Relaxed surfaces of Li2Ti3Si3C (P63/mcm)

Miller indices refer to the conventional cell with roughly a = 7.4 Å, c = 5.1 Å. A slab's termination, or an adsorbate's site, needn't be the most stable one. Unless it was free, the lattice is the bulk crystal's, which may come from another functional.

A (0001) slab (12 C, 24 Li, 36 Si and 36 Ti atoms), relaxed in r2SCAN with the first 42 atoms held:
108
Lattice="7.461 0 0 0 12.9229 0 0 0 29.4551" pbc="T T F"
C 0 0 12.268
Li 3.731 2.154 12.268
Li 0 4.308 12.268
C 3.731 6.461 12.268
Li 0 8.615 12.268
Li 3.731 10.769 12.268
Ti 1.735 0 13.498
Si 4.401 0 13.498
Ti 6.594 1.503 13.498
Si 1.53 2.65 13.498
Si 5.261 3.811 13.498
Ti 2.863 4.959 13.498
Si 0.67 6.461 13.498
Ti 5.465 6.461 13.498
Ti 2.863 7.964 13.498
Si 5.261 9.112 13.498
Si 1.53 10.272 13.498
Ti 6.594 11.42 13.498
C 0 0 14.728
Li 3.731 2.154 14.728
Li 0 4.308 14.728
C 3.731 6.461 14.728
Li 0 8.615 14.728
Li 3.731 10.769 14.728
Si 3.06 0 15.957
Ti 5.726 0 15.957
Ti 0.867 1.503 15.957
Si 5.931 2.65 15.957
Si 2.2 3.811 15.957
Ti 4.598 4.959 15.957
Ti 1.996 6.461 15.957
Si 6.791 6.461 15.957
Ti 4.598 7.964 15.957
Si 2.2 9.112 15.957
Si 5.931 10.272 15.957
Ti 0.867 11.42 15.957
C 0 0 17.187
Li 3.731 2.154 17.187
Li 0 4.308 17.187
C 3.731 6.461 17.187
Li 0 8.615 17.187
Li 3.731 10.769 17.187
Li 0.045 4.281 7.16
Li 0.045 8.642 7.16
C 7.371 0 8.068
Si 5.222 3.953 8.35
Si 0.812 6.461 8.337
Si 5.222 8.97 8.35
Ti 1.777 0 8.684
Ti 6.513 1.638 8.729
Si 1.507 2.707 8.72
Ti 2.861 4.935 8.707
Ti 5.598 6.461 8.741
Ti 2.861 7.988 8.707
Si 1.507 10.216 8.72
Ti 6.513 11.285 8.729
Si 4.359 0 8.781
Li 3.789 2.25 9.628
Li 3.789 10.673 9.628
C 7.419 0 9.65
Li 7.397 4.385 9.732
C 3.771 6.461 9.691
Li 7.397 8.538 9.732
Si 2.182 3.794 10.928
Si 2.182 9.129 10.928
Si 3.069 0 10.969
Ti 4.616 4.954 11.048
Ti 1.999 6.461 11.041
Ti 4.616 7.969 11.048
Ti 5.722 0 11.069
Ti 0.834 1.498 11.062
Si 5.929 2.667 11.132
Si 6.8 6.461 11.109
Si 5.929 10.256 11.132
Ti 0.834 11.425 11.062
Si 4.392 0 18.346
Si 5.263 3.794 18.323
Si 5.263 9.129 18.323
Ti 1.731 0 18.414
Ti 6.576 1.507 18.407
Ti 2.897 4.963 18.393
Ti 5.469 6.461 18.386
Ti 2.897 7.96 18.393
Ti 6.576 11.415 18.407
Si 1.549 2.668 18.527
Si 0.661 6.461 18.486
Si 1.549 10.255 18.527
Li 3.795 2.076 19.723
Li 3.795 10.846 19.723
C 7.42 0 19.764
Li 7.403 4.212 19.827
C 3.773 6.461 19.805
Li 7.403 8.711 19.827
Ti 5.594 0 20.715
Ti 0.869 1.527 20.748
Si 2.223 3.754 20.735
Ti 4.678 4.824 20.726
Si 6.832 6.461 20.674
Ti 4.678 8.099 20.726
Si 2.223 9.169 20.735
Ti 0.869 11.396 20.748
Ti 1.954 6.461 20.771
Si 2.919 0 21.118
Si 5.97 2.509 21.105
Si 5.97 10.414 21.105
C 3.821 6.461 21.387
Li 3.686 2.181 22.295
Li 3.686 10.742 22.295

A (11-22) slab (10 C, 20 Li, 30 Si and 30 Ti atoms), relaxed in r2SCAN with the first 24 atoms held:
90
Lattice="8.9363 0 0 0 12.9229 0 0 0 24.2285" pbc="T T F"
Ti 0.993 4.959 10.61
Ti 0.993 7.964 10.61
Si 5.297 6.461 10.719
Si 8.646 0 11.456
Ti 4.013 1.503 11.565
Ti 4.013 11.42 11.565
Si 7.928 3.811 11.93
Si 7.928 9.112 11.93
Ti 7.757 6.461 12.043
C 5.414 0 12.114
Li 0.946 2.154 12.114
Li 5.414 4.308 12.114
C 0.946 6.461 12.114
Li 5.414 8.615 12.114
Li 0.946 10.769 12.114
Ti 3.071 6.461 12.186
Si 2.9 3.811 12.299
Si 2.9 9.112 12.299
Ti 6.815 1.503 12.663
Ti 6.815 11.42 12.663
Si 2.182 0 12.772
Si 5.531 6.461 13.51
Ti 0.898 4.959 13.618
Ti 0.898 7.964 13.618
Si 6.059 0 7.527
Ti 1.325 1.494 7.588
Li 7.188 2.294 7.57
Li 7.188 10.629 7.57
Ti 1.325 11.428 7.588
Li 2.755 4.377 7.719
Li 2.755 8.546 7.719
C 2.647 0 7.771
Si 5.222 3.795 8.049
C 7.153 6.461 8.016
Si 5.222 9.128 8.049
Ti 5.207 6.461 8.075
Si 0.37 3.818 8.227
Ti 0.22 6.461 8.161
Si 0.37 9.105 8.227
Si 8.326 0 8.268
Ti 4.131 1.439 8.525
Ti 4.131 11.483 8.525
Si 2.798 6.461 9.359
Ti 7.147 4.943 9.468
Ti 7.147 7.98 9.468
Si 2.041 2.651 9.71
Si 2.041 10.272 9.71
Ti 1.913 0 9.972
C 4.023 0 10.037
Li 8.459 2.109 9.977
Li 8.459 10.814 9.977
Si 5.932 2.646 10.143
Li 3.961 4.324 10.107
C 8.53 6.461 10.078
Li 3.961 8.599 10.107
Si 5.932 10.277 10.143
Ti 6.169 0 10.16
Ti 4.659 0 14.069
Si 4.896 2.646 14.086
Li 6.867 4.324 14.121
Li 6.867 8.599 14.121
Si 4.896 10.277 14.086
C 6.805 0 14.192
C 2.298 6.461 14.151
Ti 8.915 0 14.257
Li 2.369 2.109 14.252
Li 2.369 10.814 14.252
Si 8.787 2.651 14.519
Si 8.787 10.272 14.519
Ti 3.681 4.943 14.76
Ti 3.681 7.98 14.76
Si 8.03 6.461 14.87
Ti 6.697 1.439 15.703
Ti 6.697 11.483 15.703
Si 2.502 0 15.96
Si 1.522 3.818 16.001
Si 1.522 9.105 16.001
Ti 1.672 6.461 16.068
Si 5.606 3.795 16.179
C 3.675 6.461 16.212
Ti 5.621 6.461 16.153
Si 5.606 9.128 16.179
C 8.181 0 16.458
Li 8.073 4.377 16.51
Li 8.073 8.546 16.51
Ti 0.566 1.494 16.64
Ti 0.566 11.428 16.64
Si 4.769 0 16.701
Li 3.64 2.294 16.658
Li 3.64 10.629 16.658

A (10-11) slab (12 C, 24 Li, 36 Si and 36 Ti atoms), relaxed in r2SCAN with the first 42 atoms held:
108
Lattice="8.9363 0 0 2.707 13.5596 0 0 0 26.5775" pbc="T T F"
Ti 4.013 0.889 11.264
C 5.414 2.487 11.332
Ti 9.835 7.669 11.264
C 2.299 9.267 11.332
Ti 6.815 4.085 11.4
Ti 3.7 10.865 11.4
Li 0.946 0.435 11.984
Si 2.182 2.686 11.959
Li 6.767 7.214 11.984
Si 8.004 9.466 11.959
Ti 6.815 1.222 12.31
Si 4.813 5.579 12.31
Ti 3.7 8.001 12.31
Si 10.635 12.359 12.31
Li 2.299 5.162 12.636
Li 8.121 11.941 12.636
Si 8.722 5.691 12.662
Si 5.607 12.471 12.662
Ti 4.642 3.087 13.22
Ti 10.464 9.867 13.22
C 6.767 3.109 13.289
C 3.653 9.889 13.289
Ti 8.893 3.131 13.357
Ti 5.778 9.911 13.357
Si 4.813 0.527 13.916
Li 2.299 1.056 13.941
Si 1.698 7.307 13.916
Li 8.121 7.836 13.941
Si 8.722 0.639 14.267
Ti 6.72 4.996 14.267
Si 5.607 7.419 14.267
Ti 3.605 11.776 14.267
Si 2.417 3.532 14.619
Li 3.653 5.783 14.593
Si 8.238 10.311 14.619
Li 9.474 12.563 14.593
Ti 6.72 2.133 15.177
C 8.121 3.731 15.246
Ti 3.605 8.912 15.177
C 5.006 10.511 15.246
Ti 9.522 5.329 15.314
Ti 6.407 12.109 15.314
C 2.821 1.119 7.312
Ti 4.011 13.451 7.464
Ti 3.959 2.8 7.617
Li 4.051 6.091 7.828
Li 9.901 12.835 7.814
Si 8.471 1.448 8.246
Li 8.475 3.955 8.24
Li 5.529 10.709 8.341
Si 2.187 4.467 8.397
Si 5.621 8.188 8.415
Ti 4.074 0.019 8.495
Ti 9.899 6.762 8.556
Si 8.073 11.31 8.553
Si 5.948 4.412 8.718
Si 3.067 11.305 8.767
Si 7.394 6.298 8.851
Ti 1.923 1.947 9.227
C 9.907 8.624 9.193
Ti 7.862 8.822 9.329
C 4.089 1.902 9.374
Ti 6.222 1.938 9.499
Ti 3.077 8.69 9.475
Si 4.781 12.799 9.853
Li 5.218 6.504 10.136
Li 11.199 13.33 10.055
Si 2.785 6.152 10.222
Si 8.684 12.971 10.225
Ti 9.911 10.513 10.253
Ti 3.987 3.767 10.422
Si 8.615 2.311 10.605
Li 9.777 4.559 10.625
Si 5.513 9.082 10.683
Li 6.711 11.347 10.683
Li 3.71 1.651 15.895
Si 4.907 3.916 15.895
Li 9.579 8.439 15.952
Si 10.742 10.687 15.973
Ti 6.433 9.231 16.155
Ti 0.509 2.485 16.324
Si 1.736 0.027 16.353
Li 5.202 6.494 16.441
Si 7.635 6.846 16.355
Li 10.865 13.228 16.523
Si 5.64 0.199 16.725
Ti 7.343 4.308 17.102
Ti 4.199 11.059 17.079
Ti 2.558 4.176 17.249
C 6.331 11.096 17.203
C 9.45 4.374 17.385
Ti 8.497 11.051 17.351
Si 3.026 6.699 17.726
Si 7.353 1.692 17.811
Si 4.473 8.586 17.859
Si 2.347 1.688 18.025
Ti 9.458 6.236 18.021
Ti 6.346 12.979 18.082
Li 4.891 2.288 18.237
Si 4.8 4.809 18.163
Si 8.234 8.53 18.181
Li 1.945 9.043 18.337
Si 10.885 11.549 18.332
Li 6.369 6.907 18.749
Li 0.52 0.163 18.764
Ti 6.461 10.198 18.96
Ti 9.116 13.106 19.114
C 7.599 11.879 19.265

A (10-12) slab (10 C, 20 Li, 30 Si and 30 Ti atoms), relaxed in r2SCAN:
90
Lattice="7.461 0 0 0 13.8272 0 0 0 26.1918" pbc="T T F"
Si 1.357 3.168 7.694
Li 7.253 5.095 7.678
Si 2.331 9.994 7.669
Li 3.888 11.951 7.805
C 7.458 0.342 7.986
Ti 6.573 2.03 8.061
Ti 4.534 8.888 8.149
Si 6.663 7.442 8.461
Ti 1.864 0.56 8.559
Si 4.444 0.575 8.603
Li 3.757 2.974 8.606
Ti 1.859 7.584 8.617
Li 7.419 9.831 8.649
Si 2.259 5.017 8.797
Ti 4.624 6.013 9.153
Si 1.582 11.744 9.195
Ti 6.574 12.843 9.157
C 0.032 0.85 9.475
C 3.67 7.761 9.562
Si 5.24 10.664 9.847
Si 5.947 3.858 9.888
Ti 0.9 2.755 10.299
Li 0.113 5.773 10.292
Ti 2.836 9.658 10.347
Li 3.711 12.675 10.356
Si 3.112 1.338 10.706
Ti 5.771 1.336 10.817
Si 0.641 8.232 10.792
Ti 5.441 8.223 10.838
Li 3.651 3.808 11.098
Li 0.05 10.699 11.123
Ti 2.835 6.817 11.339
Ti 0.893 13.76 11.307
Si 5.258 5.717 11.653
Si 5.976 12.679 11.712
C 0.054 1.753 11.912
C 3.728 8.644 11.95
Si 2.207 11.614 12.204
Si 1.545 4.701 12.29
Ti 4.617 10.519 12.538
Ti 6.617 3.59 12.558
Li 7.424 6.654 12.699
Li 3.79 13.587 12.698
Ti 1.782 2.187 13.096
Si 4.444 2.187 13.096
Ti 2.006 9.1 13.096
Si 6.802 9.1 13.096
Li 3.79 4.614 13.494
Li 7.424 11.547 13.493
Ti 6.617 0.784 13.634
Ti 4.617 7.682 13.653
Si 1.545 13.5 13.902
Si 2.207 6.587 13.988
C 3.728 9.557 14.242
C 0.054 2.621 14.28
Si 5.976 5.522 14.48
Si 5.258 12.484 14.539
Ti 0.893 4.441 14.885
Ti 2.835 11.384 14.853
Li 3.651 0.566 15.093
Li 0.05 7.502 15.068
Ti 5.771 3.038 15.375
Si 0.641 9.969 15.4
Ti 5.441 9.978 15.354
Si 3.112 3.036 15.486
Li 3.711 5.526 15.836
Ti 2.836 8.543 15.845
Ti 0.9 1.619 15.893
Li 0.113 12.428 15.9
Si 5.947 0.516 16.304
Si 5.24 7.537 16.344
C 3.67 10.44 16.63
C 0.032 3.523 16.717
Ti 6.574 5.358 17.035
Si 1.582 6.457 16.997
Ti 4.624 12.188 17.039
Si 2.259 13.184 17.395
Li 7.419 8.37 17.543
Li 3.757 1.399 17.586
Ti 1.864 3.814 17.633
Si 4.444 3.798 17.589
Ti 1.859 10.617 17.574
Si 6.663 10.759 17.731
Ti 4.534 9.313 18.042
Ti 6.573 2.343 18.131
C 7.458 4.032 18.206
Li 3.888 6.25 18.387
Si 1.357 1.206 18.497
Si 2.331 8.206 18.523
Li 7.253 13.106 18.514

A (11-21) slab (8 C, 16 Li, 24 Si and 24 Ti atoms), relaxed in r2SCAN with the first 26 atoms held:
72
Lattice="8.9363 0 0 -0.4077 8.927 0 0 0 25.7941" pbc="T T F"
Si 4.254 4.452 10.752
C 0.946 0.99 10.962
Li 6.767 3.966 10.962
Li 3.653 6.941 10.962
Si 6.167 6.455 11.171
Si 6.65 1.444 11.438
Si 1.139 6.709 11.438
Ti 8.073 8.451 11.601
Ti 2.347 0.281 12.396
Ti 0.174 2.357 12.396
C 2.299 2.407 12.448
Li 8.121 5.382 12.448
Li 5.006 8.358 12.448
Ti 4.425 2.456 12.5
Ti 2.252 4.532 12.5
Ti 5.054 5.29 13.295
Si 6.885 3.37 13.458
Si 3.052 7.031 13.458
Si 6.961 7.286 13.725
Li 6.767 0.848 13.934
C 3.653 3.823 13.934
Li 0.538 6.799 13.934
Si 0.345 0.361 14.143
Si 4.254 0.616 14.41
Si 0.421 4.277 14.41
Ti 2.252 2.357 14.573
Li 4.313 1.088 7.301
Li 0.89 4.359 7.301
Ti 8.104 8.483 7.474
Si 6.942 1.674 7.553
Si 1.356 7.011 7.553
Si 1.817 1.902 7.927
C 6.752 7.067 7.969
Si 3.5 3.663 8.228
Si 7.446 3.863 8.477
Si 3.519 7.614 8.477
Ti 5.424 5.678 8.591
Ti 8.181 6.36 9.343
Ti 5.98 8.462 9.343
Li 5.415 2.491 9.46
Li 2.242 5.523 9.46
C 8.122 8.501 9.502
Ti 8.509 1.684 9.581
Ti 1.294 8.577 9.581
Si 4.111 0.461 10.316
Si 0.273 4.128 10.316
Ti 2.358 2.468 10.367
Li 8.12 2.284 15.445
Ti 5.059 3.102 15.363
Ti 2.868 5.195 15.363
C 5.015 5.25 15.385
Ti 7.144 5.297 15.43
Ti 4.965 7.379 15.43
Li 1.911 8.215 15.445
Ti 7.769 8.132 16.218
Si 6.159 0.946 16.554
Si 0.664 6.196 16.554
Si 1.173 1.227 16.771
Li 3.688 0.707 16.935
Li 0.538 3.717 16.935
C 6.368 6.666 16.919
Si 3.084 3.228 17.119
Ti 4.934 5.164 17.389
Si 6.959 3.549 17.553
Si 3.227 7.114 17.553
Ti 8.07 1.225 18.235
Ti 7.729 6.04 18.227
Ti 5.682 7.996 18.227
Ti 0.856 8.118 18.235
Li 5.035 2.313 18.581
Li 2.081 5.136 18.581
C 7.767 8.13 18.629

A (10-12) slab (10 C, 20 Li, 30 Si and 30 Ti atoms), relaxed in r2SCAN with the first 32 atoms held:
90
Lattice="7.461 0 0 0 13.8272 0 0 0 25.9854" pbc="T T F"
Li 3.731 4.637 11.181
Li 0 11.551 11.181
Ti 6.594 0.783 11.332
Ti 4.598 7.696 11.332
Si 2.2 6.623 11.74
Si 1.53 13.537 11.74
C 0 2.624 11.947
C 3.731 9.538 11.947
Si 5.931 5.539 12.153
Si 5.261 12.452 12.153
Ti 0.867 4.466 12.561
Ti 2.863 11.379 12.561
Li 3.731 0.611 12.713
Li 0 7.525 12.713
Si 3.06 3.062 13.096
Ti 5.726 3.062 13.096
Si 0.67 9.975 13.096
Ti 5.465 9.975 13.096
Li 3.731 5.512 13.479
Li 0 12.426 13.479
Ti 0.867 1.657 13.63
Ti 2.863 8.571 13.63
Si 5.931 0.584 14.039
Si 5.261 7.498 14.039
C 0 3.499 14.245
C 3.731 10.413 14.245
Si 1.53 6.413 14.451
Si 2.2 13.327 14.451
Ti 6.594 5.341 14.86
Ti 4.598 12.254 14.86
Li 3.731 1.486 15.011
Li 0 8.4 15.011
Si 6.066 4.103 7.765
Li 0.205 5.978 7.798
Si 5.125 11.016 7.765
Li 3.525 12.892 7.798
C 7.448 1.213 7.999
C 3.744 8.126 7.999
Ti 0.875 2.907 8.078
Ti 2.855 9.821 8.078
Ti 5.594 1.45 8.592
Si 3.015 1.454 8.611
Si 0.715 8.367 8.611
Ti 5.597 8.363 8.592
Li 3.717 3.835 8.676
Li 0.014 10.748 8.676
Ti 2.834 6.81 9.171
Ti 0.896 13.724 9.171
Si 5.312 5.747 9.314
Si 5.88 12.661 9.314
C 7.437 1.718 9.493
C 3.755 8.632 9.493
Si 1.514 4.671 9.871
Si 2.216 11.584 9.871
Ti 6.583 3.589 10.337
Ti 4.608 10.503 10.337
Li 0 6.653 10.373
Li 3.731 13.567 10.373
Ti 1.711 2.194 10.83
Si 4.361 2.197 10.756
Ti 2.02 9.108 10.83
Si 6.831 9.111 10.756
Ti 1.722 3.932 15.359
Si 4.39 3.948 15.414
Ti 2.009 10.845 15.359
Si 6.802 10.861 15.414
Ti 6.569 2.515 15.869
Li 3.81 6.406 15.897
Ti 4.623 9.429 15.869
Li 7.381 13.32 15.897
Si 1.509 1.48 16.334
Si 2.222 8.393 16.334
C 7.411 4.423 16.63
C 3.78 11.337 16.63
Ti 0.903 6.191 16.999
Ti 2.827 13.105 16.999
Si 5.21 0.327 17.348
Si 5.981 7.241 17.348
Li 3.68 2.359 17.537
Li 0.051 9.273 17.537
Ti 5.596 4.647 17.567
Ti 5.595 11.56 17.567
Si 2.939 4.767 17.735
Si 0.792 11.681 17.735
Ti 0.827 3.306 18.037
Ti 2.904 10.22 18.037
Li 0.168 0.246 18.48
Si 6.07 2.225 18.529
Li 3.562 7.159 18.48
Si 5.122 9.139 18.529

A (10-11) slab (6 C, 12 Li, 18 Si and 18 Ti atoms), relaxed in r2SCAN with the first 21 atoms held:
54
Lattice="7.461 0 0 3.7305 8.1204 0 0 0 25.8822" pbc="T T F"
Ti 8.329 6.409 10.705
Si 1.53 1.615 11.264
Li 3.731 7.672 11.289
Si 3.06 5.213 11.615
Ti 5.726 5.213 11.615
Li 3.731 2.755 11.941
Si 5.261 0.691 11.967
Ti 8.329 4.018 12.525
C 7.461 5.958 12.593
Ti 6.594 7.898 12.662
Li 7.461 1.041 13.246
Si 5.931 3.104 13.22
Si 4.401 6.703 13.572
Ti 9.196 6.703 13.572
Si 2.2 2.181 13.923
Li 3.731 4.244 13.898
Ti 6.594 5.507 14.482
Ti 4.598 1.267 14.619
C 7.461 7.447 14.55
Li 7.461 2.53 15.203
Si 8.991 4.594 15.177
Li 3.744 4.822 7.089
Li 7.514 7.987 7.54
Si 5.204 7.024 7.718
Si 3.194 2.426 7.821
Ti 5.745 2.262 7.872
Si 8.986 5.984 8.166
C 7.462 2.996 8.496
Ti 1.01 1.192 8.639
Ti 6.647 4.955 8.776
Si 6.06 0.006 8.91
Li 3.733 6.048 9.416
Si 4.452 3.645 9.524
Ti 9.162 3.775 9.558
Li 3.837 1.186 9.945
Si 5.972 7.315 9.979
Ti 6.619 2.523 10.582
C 7.457 4.455 10.631
Ti 1.995 0.057 15.478
Si 6.796 0.086 15.65
Li 3.807 5.791 15.823
Si 5.298 3.693 15.968
Ti 8.318 6.935 16.375
C 3.747 0.78 16.506
Ti 2.791 2.71 16.62
Si 5.959 6.112 17.253
Ti 5.443 1.594 17.377
Li 7.443 3.996 17.409
Si 0.636 1.387 17.458
Si 9.681 5.071 17.577
Li 3.604 7.195 18.055
Ti 2.899 0.519 18.279
Ti 4.393 4.169 18.365
C 3.926 2.267 18.557

A (20-21) slab (8 C, 16 Li, 24 Si and 24 Ti atoms), relaxed in r2SCAN with the first 27 atoms held:
72
Lattice="7.461 0 0 3.7305 11.7691 0 0 0 25.4068" pbc="T T F"
C 7.461 6.166 10.725
Si 5.931 1.628 10.915
Li 3.731 2.928 11.175
Ti 6.594 4.314 11.306
Si 3.06 7.194 11.4
Ti 5.726 7.194 11.4
Ti 6.594 10.074 11.495
Li 3.731 11.46 11.625
Si 2.2 0.991 11.885
C 7.461 8.222 12.075
Si 1.53 3.683 12.266
Li 3.731 4.984 12.526
Ti 8.329 6.369 12.656
Ti 4.598 0.361 12.845
Si 4.401 9.249 12.751
Ti 9.196 9.249 12.751
Li 7.461 1.746 12.976
Si 5.261 3.046 13.236
C 7.461 10.277 13.426
Si 5.931 5.739 13.616
Li 3.731 7.039 13.876
Ti 6.594 8.424 14.006
Ti 5.726 11.305 14.101
Si 10.521 11.305 14.101
Ti 2.863 2.416 14.195
Li 7.461 3.801 14.326
Si 2.2 5.102 14.586
Li 3.706 5.133 7.289
Si 4.222 1.444 7.377
Ti 1.697 1.141 7.518
Ti 8.258 3.975 7.602
C 7.418 2.081 7.827
Si 8.902 6.477 7.809
Li 7.428 10.528 7.928
Ti 6.437 0.404 8.544
Si 9.774 9.701 8.46
Si 2.991 3.069 8.637
Ti 5.745 3.09 8.734
Li 3.672 7.385 8.82
Ti 6.63 6.057 8.89
Si 5.092 11.012 9.098
Si 5.976 8.699 9.216
C 7.44 4.113 9.384
Li 3.601 0.788 9.794
Si 4.412 5.129 9.894
Ti 0.84 2.232 9.996
Ti 1.771 5.132 10.088
Ti 8.38 8.032 10.136
Li 3.748 9.332 10.416
Si 8.937 10.686 10.487
C 3.736 0.558 14.742
Si 8.958 7.778 15.026
Li 3.776 9.091 15.167
Ti 5.468 1.57 15.382
Ti 8.36 10.46 15.38
Ti 4.656 4.447 15.612
Si 0.656 1.584 15.673
Li 7.497 5.807 15.774
Si 5.301 7.056 15.807
C 3.707 2.578 16.126
Si 5.954 9.883 16.255
Ti 2.906 0.662 16.596
Ti 2.013 3.627 16.683
Li 3.653 11.062 16.711
Si 6.808 3.453 16.831
Ti 3.07 6.414 16.835
Si 9.625 8.801 17.074
Li 7.231 8.021 17.395
C 3.533 4.63 17.579
Si 5.154 0.272 17.709
Ti 4.558 2.87 17.898
Li 7.436 1.487 18.267

A (30-31) slab (12 C, 24 Li, 36 Si and 36 Ti atoms), relaxed in r2SCAN with the first 47 atoms held:
108
Lattice="7.461 0 0 3.7305 16.1079 0 0 0 28.5105" pbc="T T F"
Ti 5.465 3.04 11.789
Si 8.131 3.04 11.789
Ti 4.598 0.184 12.179
Si 8.991 13.579 12.244
C 3.731 4.166 12.282
Li 7.461 9.535 12.282
Si 9.661 10.861 12.321
Li 3.731 14.905 12.282
Ti 2.863 8.148 12.386
Ti 1.996 5.292 12.776
Si 6.791 5.292 12.776
Ti 2.863 2.437 13.165
Si 5.931 15.832 13.23
Li 7.461 1.049 13.269
C 3.731 6.419 13.269
Li 7.461 11.788 13.269
Si 5.261 13.114 13.307
Ti 4.598 10.4 13.372
Ti 5.465 7.545 13.762
Si 8.131 7.545 13.762
Si 5.261 1.977 14.217
Ti 4.598 4.69 14.152
Li 7.461 3.302 14.255
C 3.731 8.671 14.255
Li 7.461 14.041 14.255
Si 9.661 15.366 14.294
Ti 10.324 12.653 14.359
Si 6.791 9.798 14.749
Ti 9.457 9.798 14.749
Ti 2.863 6.942 15.138
Li 3.731 0.185 15.242
Si 2.2 4.229 15.203
Li 7.461 5.555 15.242
C 3.731 10.924 15.242
Si 1.53 1.511 15.28
Ti 4.598 14.906 15.345
Ti 5.465 12.05 15.735
Si 8.131 12.05 15.735
Ti 4.598 9.195 16.125
Li 3.731 2.438 16.228
Si 5.261 6.482 16.19
Li 7.461 7.807 16.228
C 3.731 13.177 16.228
Ti 6.594 1.051 16.332
Si 5.931 3.764 16.267
Si 6.791 14.303 16.721
Ti 9.457 14.303 16.721
Li 3.812 14.404 7.031
Ti 8.506 13.419 7.427
Si 8.927 15.869 7.418
Li 7.482 0.6 8.208
C 7.435 12.088 8.355
Si 2.241 1.865 8.467
Ti 6.648 15.41 8.526
Si 3.075 12.631 8.719
Ti 5.612 12.502 8.944
Li 7.437 2.829 9.25
C 7.435 13.435 9.163
Si 5.195 4.103 9.425
Ti 4.583 1.464 9.457
Si 4.381 14.659 9.632
Li 3.799 10.239 9.832
Ti 9.177 14.676 9.861
Ti 8.382 11.78 10.129
Li 7.466 5.079 10.251
C 7.456 15.768 10.336
Ti 2.87 3.66 10.42
Si 2.238 6.403 10.404
Si 9.037 9.338 10.437
Si 6.787 0.796 10.737
Ti 1.983 0.805 10.856
Si 5.89 11.163 11.12
Li 3.745 12.607 11.237
Ti 6.599 14.024 11.188
C 3.728 1.92 11.313
Li 7.461 7.334 11.267
Ti 4.582 5.895 11.395
Si 5.226 8.672 11.371
Ti 2.874 11.451 17.118
Si 2.251 8.68 17.157
C 3.73 15.423 17.199
Ti 0.888 3.315 17.316
Li 3.67 4.782 17.299
Li 7.439 10.007 17.252
Si 1.503 6.365 17.64
Ti 1.734 0.434 17.657
Si 4.4 0.443 17.769
Si 5.877 7.911 18.054
Si 5.213 10.993 18.115
Ti 4.589 13.683 18.091
C 7.454 1.584 18.17
Ti 6.519 5.491 18.318
Li 7.462 12.272 18.252
Ti 5.729 2.672 18.641
Si 3.058 2.686 18.828
Li 3.637 7.187 18.89
Si 9.719 13.261 19.091
Ti 10.336 15.895 19.056
C 7.499 3.915 19.323
Li 7.47 14.524 19.257
Ti 1.821 4.775 19.578
Si 4.408 4.807 19.834
Ti 0.823 1.957 19.972
Si 5.21 15.495 20.045
Li 3.709 0.669 20.305
Ti 6.481 3.967 21
Si 5.992 1.581 21.091
Li 3.65 3.017 21.472
